Relaxed crystal structures

Ge3As2P (C2/m), relaxed in rev-vdW-DF2:
{"group": "C2/m", "cell": {"a": 15.581, "b": 3.779, "c": 9.488, "beta": 101.34}, "sites": [["Ge", "4i", 0.0689, 0, 0.0913], ["Ge", "4i", 0.2524, 0, 0.7113], ["Ge", "4i", 0.3715, 0, 0.5721], ["As", "4i", 0.0303, 0, 0.3365], ["As", "4i", 0.3384, 0, 0.9598], ["P", "4i", 0.3441, 0, 0.3179]]}

Si2AsP (R3m), relaxed in rev-vdW-DF2:
{"group": "R3m", "cell": {"a": 3.603, "c": 23.203}, "sites": [["P", "3a", 0, 0, 0], ["Si", "3a", 0, 0, 0.3762], ["Si", "3a", 0, 0, 0.4781], ["As", "3a", 0, 0, 0.1934]]}

WSi2As2P2 (R3m), relaxed in rev-vdW-DF2:
{"group": "R3m", "cell": {"a": 3.538, "c": 38.748}, "sites": [["W", "3a", 0, 0, 0], ["P", "3a", 0, 0, 0.3695], ["P", "3a", 0, 0, 0.2972], ["Si", "3a", 0, 0, 0.4277], ["Si", "3a", 0, 0, 0.239], ["As", "3a", 0, 0, 0.1239], ["As", "3a", 0, 0, 0.8761]]}

Si2AsP (P-6m2), relaxed in rev-vdW-DF2:
{"group": "P-6m2", "cell": {"a": 3.6, "c": 15.546}, "sites": [["Si", "2h", "1/3", "2/3", 0.0762], ["P", "2i", "2/3", "1/3", 0.1402], ["Si", "2i", "2/3", "1/3", 0.4242], ["As", "2h", "1/3", "2/3", 0.3514]]}

Sn3Si4As3P4 (P-6), relaxed in rev-vdW-DF2:
{"group": "P-6", "cell": {"a": 7.047, "c": 16.463}, "sites": [["Si", "2i", "2/3", "1/3", 0.072], ["Si", "6l", 0.1628, 0.332, 0.072], ["P", "2g", 0, 0, 0.1353], ["P", "6l", 0.5032, -0.0004, 0.1337], ["Sn", "2g", 0, 0, 0.4137], ["Sn", "2h", "1/3", "2/3", 0.4125], ["Sn", "2i", "2/3", "1/3", 0.4126], ["As", "6l", 0.3317, 0.0001, 0.3372]]}

WSi4As2P4 (P-6m2), relaxed in rev-vdW-DF2:
{"group": "P-6m2", "cell": {"a": 3.531, "c": 20.58}, "sites": [["W", "1c", "1/3", "2/3", 0], ["P", "2i", "2/3", "1/3", 0.0682], ["Si", "2i", "2/3", "1/3", 0.1777], ["As", "2h", "1/3", "2/3", 0.2335], ["P", "2i", "2/3", "1/3", 0.3929], ["Si", "2h", "1/3", "2/3", 0.4424]]}

Si8Sb6As8Te9 (P312), relaxed in rev-vdW-DF2:
{"group": "P312", "cell": {"a": 7.38, "c": 18.973}, "sites": [["Si", "2i", "2/3", "1/3", 0.0622], ["Si", "6l", 0.1666, 0.3314, 0.0622], ["As", "2g", 0, 0, 0.1218], ["As", "6l", 0.4983, -0.0004, 0.1198], ["Te", "1b", 0, 0, 0.5], ["Te", "1d", "1/3", "2/3", 0.5], ["Te", "1f", "2/3", "1/3", 0.5], ["Sb", "6l", 0.3332, 0, 0.3942], ["Te", "6l", 0.6685, 0.0002, 0.303]]}

WSi4As2P4 (P21/m), relaxed in rev-vdW-DF2:
{"group": "P2_1/m", "cell": {"a": 6.2, "b": 3.525, "c": 20.275, "beta": 89.46}, "sites": [["W", "2e", 0.1926, 0.25, 0.0037], ["P", "2e", 0.9109, 0.25, 0.9218], ["P", "2e", 0.5648, 0.25, 0.0561], ["Si", "2e", 0.9143, 0.25, 0.8121], ["Si", "2e", 0.584, 0.25, 0.1694], ["As", "2e", 0.2683, 0.25, 0.2379], ["As", "2e", 0.2641, 0.25, 0.7686], ["P", "2e", 0.5856, 0.25, 0.393], ["P", "2e", 0.9165, 0.25, 0.6075], ["Si", "2e", 0.2508, 0.25, 0.4418], ["Si", "2e", 0.249, 0.25, 0.5572]]}
